Relaxed structures: Fm-3m TaC(100) on P63/mmc Be(0001)

7 cells of TaC(100) on 16 of Be(0001), with [001] along [11-20]; the film is strained by +1.5% and +0.5% in the plane and +0.0% along its normal. The learned potential PET-MAD placed the film on the substrate, for up to three pairs of terminations. DFT then relaxed up to 6 Å on each side of the interface, with the rest of the substrate held and the rest of the film rigid, and the same atoms of each slab alone.

The interface (96 Be, 42 C and 42 Ta atoms), relaxed in r2SCAN+rVV10:
180
Lattice="-4.5228 0 0 -2.2614 -15.6675 0 0 0 35.84" pbc="T T F"
Be -4.524 -14.361 6.805
Be -2.262 -14.361 6.805
Be -5.654 -12.403 6.805
Be -3.393 -12.403 6.805
Be -4.524 -10.444 6.805
Be -2.262 -10.444 6.805
Be -5.654 -8.486 6.805
Be -3.393 -8.486 6.805
Be -4.524 -6.527 6.805
Be -2.262 -6.527 6.805
Be -3.393 -4.569 6.805
Be -1.132 -4.569 6.805
Be -4.524 -2.611 6.805
Be -2.262 -2.611 6.805
Be -3.393 -0.652 6.805
Be -1.132 -0.652 6.805
Be -5.653 -15.012 8.635
Be -3.392 -15.012 8.635
Be -4.523 -13.053 8.635
Be -2.261 -13.053 8.635
Be -5.654 -11.095 8.635
Be -3.392 -11.095 8.635
Be -4.523 -9.136 8.635
Be -2.261 -9.136 8.635
Be -3.392 -7.178 8.635
Be -1.131 -7.178 8.635
Be -4.523 -5.219 8.635
Be -2.261 -5.219 8.635
Be -3.392 -3.261 8.635
Be -1.131 -3.261 8.635
Be -4.523 -1.302 8.635
Be -2.261 -1.302 8.635
Be -4.52 -14.36 10.42
Be -2.259 -14.36 10.42
Be -5.651 -12.402 10.42
Be -3.389 -12.402 10.42
Be -4.52 -10.443 10.42
Be -2.259 -10.443 10.42
Be -5.651 -8.485 10.42
Be -3.389 -8.485 10.42
Be -4.52 -6.527 10.42
Be -2.259 -6.527 10.42
Be -3.389 -4.568 10.42
Be -1.128 -4.568 10.42
Be -4.52 -2.61 10.42
Be -2.259 -2.61 10.42
Be -3.389 -0.651 10.42
Be -1.128 -0.651 10.42
Be -5.653 -14.985 12.232
Be -3.39 -14.986 12.232
Be -2.26 -13.03 12.232
Be -5.651 -11.088 12.226
Be -3.393 -11.087 12.227
Be -4.523 -9.149 12.226
Be -2.26 -9.139 12.22
Be -3.391 -7.185 12.217
Be -1.131 -7.185 12.216
Be -4.523 -5.234 12.17
Be -2.261 -5.234 12.237
Be -3.392 -3.265 12.198
Be -1.129 -3.265 12.198
Be -4.522 -1.292 12.176
Be -4.521 -13.038 12.295
Be -2.26 -1.298 12.25
Be -2.259 -14.354 14.015
Be -4.522 -10.426 14.042
Be -2.26 -10.43 13.998
Be -5.652 -8.483 14.004
Be -3.392 -8.484 14.003
Be -4.523 -6.566 13.969
Be -3.373 -4.582 13.96
Be -1.151 -4.581 13.963
Be -4.521 -2.651 13.965
Be -2.259 -2.585 14.002
Be -3.386 -0.635 13.995
Be -1.133 -0.637 13.994
Be -4.521 -14.32 14.13
Be -5.654 -12.375 14.112
Be -3.389 -12.375 14.112
Be -2.261 -6.516 14.069
Be -4.521 -5.248 15.573
Be -4.521 -1.406 15.565
Be -2.26 -9.073 15.747
Be -2.262 -13.182 15.783
Be -4.523 -9.014 15.775
Be -3.389 -3.294 15.772
Be -1.125 -3.292 15.779
Be -5.709 -15.124 15.916
Be -3.334 -15.128 15.917
Be -5.713 -10.981 15.9
Be -3.334 -10.981 15.9
Be -3.454 -7.175 15.902
Be -1.069 -7.173 15.901
Be -4.523 -12.866 16.156
Be -2.26 -5.272 16.232
Be -2.26 -1.363 16.288
C -2.26 -14.437 17.31
C -2.262 -10.164 17.283
C -4.522 -7.948 17.323
C -4.523 -12.403 17.971
Ta -4.526 -1.292 18.015
Ta -4.521 -14.598 18.119
Ta -2.262 -12.302 18.094
Ta -4.524 -10.156 18.11
Ta -2.261 -7.922 18.099
C -2.263 -5.674 18.061
Ta -4.527 -5.641 18.076
C -4.526 -3.446 18.061
C -2.265 -1.212 18.096
Ta -2.264 -3.442 18.166
Ta -4.525 -12.383 20.218
C -2.263 -12.378 20.247
C -4.526 -5.669 20.249
Ta -2.266 -5.737 20.248
C -4.525 -1.195 20.233
Ta -2.264 -1.143 20.25
C -4.528 -14.604 20.259
Ta -2.266 -14.635 20.304
C -4.523 -10.151 20.259
Ta -2.263 -10.113 20.298
Ta -4.525 -7.913 20.294
C -2.264 -7.92 20.252
Ta -4.526 -3.416 20.294
C -2.264 -3.435 20.299
Ta -4.524 -14.62 22.441
Ta -2.263 -12.384 22.434
Ta -4.525 -10.164 22.429
Ta -2.263 -7.892 22.437
Ta -4.527 -5.646 22.446
C -2.264 -14.625 22.459
C -4.527 -12.385 22.48
C -2.262 -10.144 22.458
C -4.525 -7.904 22.459
C -2.264 -5.665 22.491
C -4.524 -3.426 22.506
Ta -2.264 -3.425 22.47
Ta -4.524 -1.204 22.452
C -2.266 -1.19 22.488
C -4.525 -14.62 24.698
Ta -2.264 -14.62 24.698
Ta -4.525 -12.382 24.698
C -2.264 -12.382 24.698
C -4.525 -10.144 24.698
Ta -2.264 -10.144 24.698
Ta -4.525 -7.906 24.698
C -2.264 -7.906 24.698
C -4.525 -5.668 24.698
Ta -2.264 -5.668 24.698
Ta -4.525 -3.429 24.698
C -2.264 -3.429 24.698
C -4.525 -1.191 24.698
Ta -2.264 -1.191 24.698
Ta -4.526 -14.621 26.866
C -2.266 -14.622 26.939
C -4.527 -12.384 26.939
Ta -2.264 -12.383 26.866
Ta -4.526 -10.145 26.866
C -2.266 -10.146 26.939
C -4.527 -7.907 26.939
Ta -2.264 -7.907 26.866
Ta -4.526 -5.669 26.866
C -2.266 -5.669 26.939
C -4.527 -3.431 26.939
Ta -2.264 -3.43 26.866
Ta -4.526 -1.192 26.866
C -2.266 -1.193 26.939
Ta -2.261 -14.619 28.993
Ta -4.523 -12.381 28.993
Ta -2.261 -10.142 28.993
Ta -4.523 -7.904 28.993
Ta -2.261 -5.666 28.993
Ta -4.523 -3.428 28.993
Ta -2.261 -1.19 28.993
C -4.523 -14.621 29.207
C -2.262 -12.383 29.207
C -4.523 -10.144 29.207
C -2.262 -7.906 29.207
C -4.523 -5.668 29.207
C -2.262 -3.43 29.207
C -4.523 -1.192 29.207

The strained slab of Fm-3m TaC(100) alone (42 C and 42 Ta atoms), relaxed in r2SCAN+rVV10:
84
Lattice="-4.5228 0 0 -2.2614 -15.6675 0 0 0 25.6" pbc="T T F"
C -2.353 -14.667 7.192
C -4.615 -12.429 7.192
C -2.353 -10.191 7.192
C -4.615 -7.952 7.192
C -2.353 -5.714 7.192
C -4.615 -3.476 7.192
C -2.353 -1.238 7.192
Ta -4.615 -14.667 7.382
Ta -2.353 -12.429 7.382
Ta -4.615 -10.191 7.382
Ta -2.353 -7.952 7.382
Ta -4.615 -5.714 7.382
Ta -2.353 -3.476 7.382
Ta -4.615 -1.238 7.382
C -4.615 -14.667 9.444
C -2.354 -12.429 9.444
C -4.615 -10.191 9.444
C -2.354 -7.953 9.444
C -4.615 -5.714 9.444
C -2.354 -3.476 9.444
C -4.615 -1.238 9.444
Ta -2.354 -14.667 9.505
Ta -4.615 -12.429 9.505
Ta -2.354 -10.191 9.505
Ta -4.615 -7.952 9.505
Ta -2.354 -5.714 9.505
Ta -4.615 -3.476 9.505
Ta -2.354 -1.238 9.505
Ta -4.615 -14.667 11.653
C -2.353 -14.667 11.703
C -4.614 -12.428 11.703
Ta -2.353 -12.429 11.653
Ta -4.615 -10.19 11.653
C -2.353 -10.19 11.703
C -4.614 -7.952 11.703
Ta -2.353 -7.952 11.653
Ta -4.615 -5.714 11.653
C -2.353 -5.714 11.703
C -4.614 -3.475 11.703
Ta -2.353 -3.476 11.653
Ta -4.615 -1.237 11.653
C -2.353 -1.237 11.703
C -4.615 -14.667 13.907
Ta -2.353 -14.667 13.907
Ta -4.615 -12.429 13.907
C -2.353 -12.429 13.907
C -4.615 -10.191 13.907
Ta -2.353 -10.191 13.907
Ta -4.615 -7.952 13.907
C -2.353 -7.952 13.907
C -4.615 -5.714 13.907
Ta -2.353 -5.714 13.907
Ta -4.615 -3.476 13.907
C -2.353 -3.476 13.907
C -4.615 -1.238 13.907
Ta -2.353 -1.238 13.907
Ta -4.615 -14.668 16.075
C -2.356 -14.668 16.149
C -4.617 -12.43 16.149
Ta -2.354 -12.43 16.075
Ta -4.615 -10.191 16.075
C -2.356 -10.192 16.149
C -4.617 -7.954 16.149
Ta -2.354 -7.953 16.075
Ta -4.615 -5.715 16.075
C -2.355 -5.715 16.149
C -4.617 -3.477 16.149
Ta -2.354 -3.477 16.075
Ta -4.615 -1.239 16.075
C -2.355 -1.239 16.149
Ta -2.351 -14.665 18.202
Ta -4.613 -12.427 18.202
Ta -2.351 -10.189 18.202
Ta -4.613 -7.951 18.202
Ta -2.351 -5.712 18.202
Ta -4.612 -3.474 18.202
Ta -2.351 -1.236 18.202
C -4.613 -14.667 18.416
C -2.352 -12.429 18.416
C -4.613 -10.191 18.416
C -2.352 -7.953 18.416
C -4.613 -5.714 18.416
C -2.352 -3.476 18.416
C -4.613 -1.238 18.416
